Relaxed structures: Fd-3m Si(111) on I4/mcm BaTe2(112)

11 cells of Si(111) on 2 of BaTe2(112), with [2-31] along [1-10]; the film is strained by +2.1% and −3.7% in the plane and +0.4% along its normal. The learned potential PET-MAD placed the film on the substrate, for up to three pairs of terminations. DFT then relaxed up to 6 Å on each side of the interface, with the rest of the substrate held and the rest of the film rigid, and the same atoms of each slab alone.

The interface (Ba28H11Si176Te56), relaxed in r2SCAN+rVV10:
271
Lattice="0 10.1912 0 -13.5571 0 0 0 0 64" pbc="T T F"
Te -7.877 7.645 7.733
Te -1.099 7.645 7.733
Te -9.04 1.152 8.657
Te -2.261 1.152 8.657
Te -9.041 3.946 8.657
Te -2.263 3.946 8.657
Ba -12.47 5.148 8.801
Ba -5.691 5.148 8.801
Ba -12.468 10.141 8.804
Ba -5.689 10.141 8.804
Te -9.965 7.648 9.559
Te -3.186 7.648 9.559
Te -11.804 2.55 11.109
Te -5.025 2.55 11.109
Ba -9.432 0.016 12.05
Ba -2.653 0.016 12.05
Ba -9.434 5.083 12.048
Ba -2.655 5.083 12.048
Te -12.81 6.253 12.074
Te -6.032 6.253 12.074
Te -12.809 9.028 12.075
Te -6.03 9.028 12.075
Te -7.096 2.548 12.982
Te -0.318 2.548 12.982
Te -8.828 7.643 14.501
Te -2.049 7.643 14.501
Ba -13.266 0 15.421
Ba -6.488 0 15.421
Te -9.877 1.152 15.421
Te -3.098 1.152 15.421
Te -9.877 3.944 15.421
Te -3.098 3.944 15.421
Ba -13.266 5.096 15.421
Ba -6.488 5.096 15.421
Te -10.927 7.643 16.342
Te -4.148 7.643 16.342
Te -12.658 2.548 17.861
Te -5.88 2.548 17.861
Ba -10.318 0 18.782
Ba -3.54 0 18.782
Ba -10.318 5.096 18.782
Ba -3.54 5.096 18.782
Te -6.929 6.247 18.782
Te -0.15 6.247 18.782
Te -6.929 9.04 18.782
Te -0.15 9.04 18.782
Te -7.978 2.548 19.702
Te -1.2 2.548 19.702
Te -9.71 7.643 21.221
Te -2.931 7.643 21.221
Ba -7.37 0 22.142
Ba -0.592 0 22.142
Te -10.759 1.152 22.142
Te -3.981 1.152 22.142
Te -10.759 3.944 22.142
Te -3.981 3.944 22.142
Ba -7.37 5.096 22.142
Ba -0.592 5.096 22.142
Te -11.809 7.643 23.063
Te -5.03 7.643 23.063
Te -13.54 2.548 24.582
Te -6.762 2.548 24.582
Ba -4.39 0.036 25.52
Ba -11.21 5.044 25.47
Ba -4.415 5.224 25.465
Te -7.845 6.293 25.542
Te -7.765 9.089 25.466
Te -0.959 9.111 25.528
Ba -11.162 10.147 25.51
Te -1.025 6.3 25.567
Te -2.174 2.758 26.368
Te -8.82 2.602 26.525
Te -10.74 7.404 27.886
Te -3.663 7.791 27.986
Te -4.785 4.182 28.682
Ba -1.533 0.373 28.853
Ba -8.402 10.035 28.854
Ba -1.442 5.006 29.045
Ba -8.135 5.201 28.986
Te -11.716 0.785 29.53
Te -4.865 1.532 29.452
Te -11.255 3.615 29.477
Te -13.036 7.772 29.572
Te -5.934 7.866 29.615
Si -9.207 7.649 31.64
Si -0.774 2.899 31.659
Si -8.125 1.133 31.777
Si -3.173 5.726 31.78
Si -1.942 9.37 31.818
Si -4.444 1.951 32.035
Si -6.875 4.8 31.953
Si -12.993 6.736 32.023
Si -11.753 0.249 32.146
Si -10.635 3.885 32.051
Si -5.611 8.441 32.134
Si -4.762 4.208 32.65
Si -1.111 5.056 32.627
Si -10.819 6.169 32.6
Si -6.119 0.47 32.739
Si -2.282 1.366 32.67
Si -8.469 3.24 32.695
Si -3.462 7.83 32.737
Si -9.608 9.739 32.692
Si -12.333 2.419 32.784
Si -7.302 6.935 32.791
Si -13.457 8.902 32.793
Si -2.345 1.421 35.037
Si -4.779 4.185 35.029
Si -1.06 5.142 35.011
Si -10.932 6.068 35.004
Si -6.028 0.477 35.089
Si -12.206 2.369 35.12
Si -8.512 3.276 35.062
Si -7.251 6.981 35.124
Si -3.548 7.903 35.081
Si -13.398 8.861 35.129
Si -9.72 9.755 35.05
Si -6.4 2.665 35.848
Si -2.678 3.6 35.839
Si -0.259 0.834 35.885
Si -10.099 1.729 35.862
Si -12.541 4.553 35.861
Si -8.863 5.443 35.869
Si -5.147 6.353 35.862
Si -1.452 7.295 35.863
Si -11.304 8.223 35.868
Si -7.636 9.152 35.886
Si -3.927 10.074 35.87
Si -0.222 0.815 38.218
Si -10.082 1.742 38.218
Si -6.384 2.668 38.218
Si -2.687 3.595 38.218
Si -12.547 4.521 38.218
Si -8.849 5.448 38.218
Si -5.152 6.374 38.218
Si -1.455 7.301 38.218
Si -11.314 8.227 38.218
Si -7.617 9.153 38.218
Si -3.92 10.08 38.218
Si -11.691 0.204 39.015
Si -7.993 1.131 39.015
Si -4.296 2.057 39.015
Si -0.599 2.984 39.015
Si -10.459 3.91 39.015
Si -6.761 4.837 39.015
Si -3.064 5.763 39.015
Si -12.923 6.69 39.015
Si -9.226 7.616 39.015
Si -5.529 8.543 39.015
Si -1.831 9.469 39.015
Si -11.725 0.198 41.367
Si -8.028 1.124 41.367
Si -4.33 2.05 41.367
Si -0.633 2.977 41.367
Si -10.493 3.903 41.367
Si -6.795 4.83 41.367
Si -3.098 5.756 41.367
Si -12.958 6.683 41.367
Si -9.26 7.609 41.367
Si -5.563 8.536 41.367
Si -1.865 9.462 41.367
Si -5.939 0.513 42.164
Si -2.242 1.44 42.164
Si -12.102 2.366 42.164
Si -8.404 3.293 42.164
Si -4.707 4.219 42.164
Si -1.01 5.146 42.164
Si -10.869 6.072 42.164
Si -7.172 6.998 42.164
Si -3.474 7.925 42.164
Si -13.334 8.851 42.164
Si -9.637 9.778 42.164
Si -5.974 0.506 44.516
Si -2.276 1.433 44.516
Si -12.136 2.359 44.516
Si -8.438 3.286 44.516
Si -4.741 4.212 44.516
Si -1.044 5.139 44.516
Si -10.903 6.065 44.516
Si -7.206 6.992 44.516
Si -3.509 7.918 44.516
Si -13.368 8.845 44.516
Si -9.671 9.771 44.516
Si -0.188 0.822 45.313
Si -10.048 1.748 45.313
Si -6.35 2.675 45.313
Si -2.653 3.601 45.313
Si -12.513 4.528 45.313
Si -8.815 5.454 45.313
Si -5.118 6.381 45.313
Si -1.42 7.307 45.313
Si -11.28 8.234 45.313
Si -7.583 9.16 45.313
Si -3.885 10.087 45.313
Si -0.222 0.815 47.665
Si -10.082 1.742 47.665
Si -6.384 2.668 47.665
Si -2.687 3.595 47.665
Si -12.547 4.521 47.665
Si -8.849 5.448 47.665
Si -5.152 6.374 47.665
Si -1.455 7.301 47.665
Si -11.314 8.227 47.665
Si -7.617 9.153 47.665
Si -3.92 10.08 47.665
Si -11.691 0.204 48.462
Si -7.993 1.131 48.462
Si -4.296 2.057 48.462
Si -0.599 2.984 48.462
Si -10.459 3.91 48.462
Si -6.761 4.837 48.462
Si -3.064 5.763 48.462
Si -12.923 6.69 48.462
Si -9.226 7.616 48.462
Si -5.529 8.543 48.462
Si -1.831 9.469 48.462
Si -11.667 0.212 50.808
Si -7.97 1.138 50.808
Si -4.272 2.065 50.808
Si -0.575 2.991 50.808
Si -10.435 3.918 50.808
Si -6.737 4.844 50.808
Si -3.04 5.771 50.808
Si -12.9 6.697 50.808
Si -9.202 7.624 50.808
Si -5.505 8.55 50.808
Si -1.807 9.477 50.808
Si -5.875 0.527 51.6
Si -2.178 1.454 51.6
Si -12.038 2.38 51.6
Si -8.34 3.307 51.6
Si -4.643 4.233 51.6
Si -0.946 5.16 51.6
Si -10.805 6.086 51.6
Si -7.108 7.013 51.6
Si -3.41 7.939 51.6
Si -13.27 8.866 51.6
Si -9.573 9.792 51.6
Si -5.875 0.527 53.947
Si -2.178 1.454 53.947
Si -12.038 2.38 53.947
Si -8.34 3.307 53.947
Si -4.643 4.233 53.947
Si -0.945 5.16 53.947
Si -10.805 6.086 53.947
Si -7.108 7.013 53.947
Si -3.41 7.939 53.947
Si -13.27 8.866 53.947
Si -9.573 9.792 53.947
Si -0.082 0.845 54.714
Si -9.942 1.772 54.714
Si -6.245 2.698 54.714
Si -2.547 3.624 54.714
Si -12.407 4.551 54.714
Si -8.71 5.477 54.714
Si -5.012 6.404 54.714
Si -1.315 7.33 54.714
Si -11.174 8.257 54.714
Si -7.477 9.183 54.714
Si -3.78 10.11 54.714
H -0.067 0.846 56.208
H -9.927 1.772 56.208
H -6.229 2.699 56.208
H -2.532 3.625 56.208
H -12.392 4.551 56.208
H -8.694 5.478 56.208
H -4.997 6.404 56.208
H -1.299 7.331 56.208
H -11.159 8.257 56.208
H -7.462 9.184 56.208
H -3.764 10.11 56.208

The strained slab of Fd-3m Si(111) alone (H11Si176), relaxed in r2SCAN+rVV10:
187
Lattice="0 10.1912 0 -13.5571 0 0 0 0 38.4" pbc="T T F"
Si -3.268 5.745 7.149
Si -9.429 7.597 7.149
Si -11.894 0.186 7.156
Si -8.197 1.111 7.153
Si -4.499 2.038 7.154
Si -0.802 2.966 7.154
Si -10.662 3.891 7.152
Si -6.964 4.817 7.156
Si -13.126 6.67 7.157
Si -5.732 8.523 7.156
Si -2.035 9.45 7.153
Si -6.1 0.501 7.78
Si -2.402 1.428 7.781
Si -12.263 2.355 7.781
Si -8.566 3.28 7.78
Si -4.866 4.207 7.78
Si -1.172 5.134 7.78
Si -11.029 6.06 7.78
Si -7.333 6.986 7.78
Si -3.635 7.913 7.78
Si -13.496 8.84 7.781
Si -9.797 9.765 7.78
Si -6.019 0.501 10.154
Si -2.321 1.428 10.154
Si -12.181 2.354 10.154
Si -8.483 3.28 10.154
Si -4.786 4.207 10.154
Si -1.089 5.134 10.153
Si -10.948 6.06 10.153
Si -7.251 6.986 10.154
Si -3.554 7.913 10.154
Si -13.413 8.84 10.154
Si -9.716 9.766 10.154
Si -0.228 0.818 10.937
Si -10.088 1.744 10.937
Si -6.391 2.671 10.937
Si -2.693 3.597 10.937
Si -12.553 4.524 10.937
Si -8.856 5.45 10.937
Si -5.158 6.377 10.937
Si -1.461 7.303 10.937
Si -11.32 8.229 10.937
Si -7.623 9.156 10.937
Si -3.926 10.082 10.937
Si -0.231 0.818 13.297
Si -10.091 1.744 13.297
Si -6.393 2.671 13.297
Si -2.696 3.597 13.297
Si -12.556 4.524 13.297
Si -8.858 5.45 13.297
Si -5.161 6.376 13.297
Si -1.463 7.303 13.297
Si -11.323 8.229 13.297
Si -7.626 9.156 13.297
Si -3.928 10.082 13.297
Si -11.7 0.207 14.095
Si -8.002 1.133 14.095
Si -4.305 2.06 14.095
Si -0.608 2.986 14.095
Si -10.467 3.913 14.095
Si -6.77 4.839 14.095
Si -3.072 5.766 14.095
Si -12.932 6.692 14.095
Si -9.235 7.619 14.095
Si -5.537 8.545 14.095
Si -1.84 9.471 14.095
Si -11.734 0.2 16.446
Si -8.036 1.126 16.446
Si -4.339 2.053 16.446
Si -0.642 2.979 16.446
Si -10.501 3.906 16.446
Si -6.804 4.832 16.446
Si -3.107 5.759 16.446
Si -12.966 6.685 16.446
Si -9.269 7.612 16.446
Si -5.572 8.538 16.446
Si -1.874 9.465 16.446
Si -5.948 0.515 17.244
Si -2.251 1.442 17.244
Si -12.111 2.369 17.244
Si -8.413 3.295 17.244
Si -4.716 4.221 17.244
Si -1.018 5.148 17.244
Si -10.878 6.074 17.244
Si -7.181 7.001 17.244
Si -3.483 7.927 17.244
Si -13.343 8.854 17.244
Si -9.646 9.78 17.244
Si -5.982 0.509 19.595
Si -2.285 1.435 19.595
Si -12.145 2.362 19.595
Si -8.447 3.288 19.595
Si -4.75 4.215 19.595
Si -1.053 5.141 19.595
Si -10.912 6.068 19.595
Si -7.215 6.994 19.595
Si -3.517 7.92 19.595
Si -13.377 8.847 19.595
Si -9.68 9.774 19.595
Si -0.197 0.824 20.393
Si -10.056 1.751 20.393
Si -6.359 2.677 20.393
Si -2.662 3.604 20.393
Si -12.521 4.53 20.393
Si -8.824 5.457 20.393
Si -5.127 6.383 20.393
Si -1.429 7.31 20.393
Si -11.289 8.236 20.393
Si -7.591 9.163 20.393
Si -3.894 10.089 20.393
Si -0.231 0.818 22.744
Si -10.091 1.744 22.744
Si -6.393 2.671 22.744
Si -2.696 3.597 22.744
Si -12.556 4.524 22.744
Si -8.858 5.45 22.744
Si -5.161 6.376 22.744
Si -1.463 7.303 22.744
Si -11.323 8.229 22.744
Si -7.626 9.156 22.744
Si -3.928 10.082 22.744
Si -11.7 0.207 23.542
Si -8.002 1.133 23.542
Si -4.305 2.06 23.542
Si -0.608 2.986 23.542
Si -10.467 3.913 23.542
Si -6.77 4.839 23.542
Si -3.072 5.766 23.542
Si -12.932 6.692 23.542
Si -9.235 7.619 23.542
Si -5.537 8.545 23.542
Si -1.84 9.471 23.542
Si -11.676 0.214 25.887
Si -7.978 1.141 25.887
Si -4.281 2.067 25.887
Si -0.584 2.994 25.887
Si -10.443 3.92 25.887
Si -6.746 4.847 25.887
Si -3.049 5.773 25.887
Si -12.908 6.7 25.887
Si -9.211 7.626 25.887
Si -5.514 8.553 25.887
Si -1.816 9.479 25.887
Si -5.884 0.53 26.679
Si -2.187 1.456 26.679
Si -12.047 2.383 26.679
Si -8.349 3.309 26.679
Si -4.652 4.236 26.679
Si -0.954 5.162 26.679
Si -10.814 6.088 26.679
Si -7.117 7.015 26.679
Si -3.419 7.941 26.679
Si -13.279 8.868 26.679
Si -9.582 9.794 26.679
Si -5.884 0.53 29.026
Si -2.187 1.456 29.026
Si -12.046 2.383 29.026
Si -8.349 3.309 29.026
Si -4.652 4.236 29.026
Si -0.954 5.162 29.026
Si -10.814 6.089 29.026
Si -7.117 7.015 29.026
Si -3.419 7.941 29.026
Si -13.279 8.868 29.026
Si -9.581 9.794 29.026
Si -0.091 0.847 29.793
Si -9.951 1.774 29.793
Si -6.253 2.7 29.793
Si -2.556 3.627 29.793
Si -12.416 4.553 29.793
Si -8.718 5.48 29.793
Si -5.021 6.406 29.793
Si -1.324 7.333 29.793
Si -11.183 8.259 29.793
Si -7.486 9.186 29.793
Si -3.788 10.112 29.793
H -0.076 0.848 31.287
H -9.935 1.774 31.287
H -6.238 2.701 31.287
H -2.541 3.627 31.287
H -12.4 4.554 31.287
H -8.703 5.48 31.287
H -5.006 6.407 31.287
H -1.308 7.333 31.287
H -11.168 8.26 31.287
H -7.471 9.186 31.287
H -3.773 10.113 31.287
